Relaxed structures from a DFT study of gaseous Cd(OH)2; name: dihydroxocadmium

They can include metastable forms and fragments. An ion may have rearranged or come apart. Learned potentials proposed many of the starting structures.

The neutral form of Cd(OH)2 (1 Cd, 2 H and 2 O atoms, singlet), relaxed in ωB97X-D3(BJ):
5
pbc="F F F"
Cd -0.168 0.007 -0.053
O -0.287 -1.946 -0.164
H 0.453 -2.35 -0.624
O -0.191 1.965 0.019
H 0.192 2.324 0.822

The cation of Cd(OH)2 (1 Cd, 2 H and 2 O atoms, charge +1, doublet), relaxed in ωB97X-D3(BJ):
5
pbc="F F F"
Cd 0.018 -0.116 -0.068
O -0.104 -2.038 -0.02
H 0.145 -2.48 -0.842
O 0.082 2.049 0.067
H -0.141 2.585 0.863

The anion of Cd(OH)2 (1 Cd, 2 H and 2 O atoms, charge -1, doublet), relaxed in ωB97X-D3(BJ):
5
pbc="F F F"
Cd 0.471 -0.027 0.243
O -0.35 -1.816 -0.548
H 0.272 -2.524 -0.361
O -0.485 1.864 0.121
H 0.092 2.504 0.546
